Relaxed structures from a DFT study of gaseous HfCl3(OPh); name: trichloro(phenoxo)hafnium

They can include metastable forms and fragments. An ion may have rearranged or come apart. Learned potentials proposed many of the starting structures.

The neutral form of HfCl3(OPh) (6 C, 3 Cl, 5 H, 1 Hf and 1 O atoms, singlet), relaxed in ωB97X-D3(BJ):
16
pbc="F F F"
Hf -1.992 1.476 2.208
Cl -0.737 2.155 4.054
Cl -3.651 -0.025 2.869
Cl -2.95 3.327 1.157
C 0.803 -1.03 0.456
C 1.631 -1.634 -0.491
C 1.624 -1.199 -1.818
C 0.783 -0.151 -2.198
C -0.05 0.462 -1.262
C -0.033 0.015 0.061
O -0.846 0.611 0.981
H 0.797 -1.359 1.498
H 2.288 -2.453 -0.186
H 2.274 -1.676 -2.555
H 0.773 0.196 -3.235
H -0.715 1.284 -1.542

The cation of HfCl3(OPh) (6 C, 3 Cl, 5 H, 1 Hf and 1 O atoms, charge +1, doublet), relaxed in ωB97X-D3(BJ):
16
pbc="F F F"
Hf -2.006 1.52 2.205
Cl -0.826 2.617 3.837
Cl -3.632 0.137 3.047
Cl -2.853 2.98 0.642
C 0.799 -1.286 0.431
C 1.554 -1.781 -0.601
C 1.554 -1.121 -1.859
C 0.782 0.054 -2.077
C 0.018 0.568 -1.062
C 0.011 -0.096 0.219
O -0.698 0.368 1.186
H 0.767 -1.76 1.415
H 2.158 -2.682 -0.463
H 2.16 -1.523 -2.676
H 0.803 0.539 -3.056
H -0.591 1.467 -1.188

The anion of HfCl3(OPh) (6 C, 3 Cl, 5 H, 1 Hf and 1 O atoms, charge -1, doublet), relaxed in ωB97X-D3(BJ):
16
pbc="F F F"
Hf 2.676 -1.96 0.023
Cl 3.577 -2.001 2.276
Cl 1.508 -3.209 -1.71
Cl 4.826 -2.041 -1.107
C -0.315 0.909 1.209
C -1.415 1.739 0.991
C -2.177 1.623 -0.177
C -1.82 0.658 -1.126
C -0.722 -0.177 -0.92
C 0.045 -0.059 0.254
O 1.092 -0.852 0.467
H 0.288 0.99 2.117
H -1.68 2.489 1.744
H -3.039 2.276 -0.345
H -2.407 0.553 -2.044
H -0.437 -0.938 -1.651

The neutral form of HfCl2(OPh) (6 C, 2 Cl, 5 H, 1 Hf and 1 O atoms, doublet), relaxed in ωB97X-D3(BJ):
15
pbc="F F F"
Hf 1.116 3.215 -1.032
Cl 2.77 3.322 -2.69
Cl 0.175 5.129 -0.058
C -0.728 -0.486 -0.925
C -1.157 -1.751 -0.522
C -0.779 -2.265 0.72
C 0.033 -1.502 1.563
C 0.467 -0.235 1.173
C 0.085 0.266 -0.074
O 0.509 1.501 -0.464
H -1.016 -0.072 -1.895
H -1.792 -2.341 -1.189
H -1.115 -3.257 1.031
H 0.333 -1.896 2.538
H 1.101 0.373 1.823

The cation of HfCl2(OPh) (6 C, 2 Cl, 5 H, 1 Hf and 1 O atoms, charge +1, singlet), relaxed in ωB97X-D3(BJ):
15
pbc="F F F"
Hf 1.233 2.937 -1.58
Cl 2.207 2.341 -3.553
Cl 2.684 3.927 -0.127
C -0.434 -0.74 -0.956
C -0.888 -1.896 -0.318
C -0.972 -1.944 1.076
C -0.604 -0.836 1.844
C -0.149 0.328 1.225
C -0.076 0.347 -0.165
O 0.384 1.509 -0.794
H -0.358 -0.684 -2.044
H -1.176 -2.763 -0.917
H -1.328 -2.853 1.568
H -0.67 -0.877 2.934
H 0.146 1.204 1.808

The anion of HfCl2(OPh) (6 C, 2 Cl, 5 H, 1 Hf and 1 O atoms, charge -1, singlet), relaxed in ωB97X-D3(BJ):
15
pbc="F F F"
Hf 1.136 3.249 -1.04
Cl 2.889 3.29 -2.668
Cl 0.085 5.162 -0.058
C -0.747 -0.482 -0.916
C -1.179 -1.745 -0.511
C -0.791 -2.273 0.725
C 0.04 -1.512 1.554
C 0.482 -0.25 1.159
C 0.093 0.28 -0.085
O 0.513 1.483 -0.469
H -1.044 -0.056 -1.878
H -1.831 -2.326 -1.173
H -1.132 -3.264 1.038
H 0.352 -1.91 2.526
H 1.134 0.354 1.796
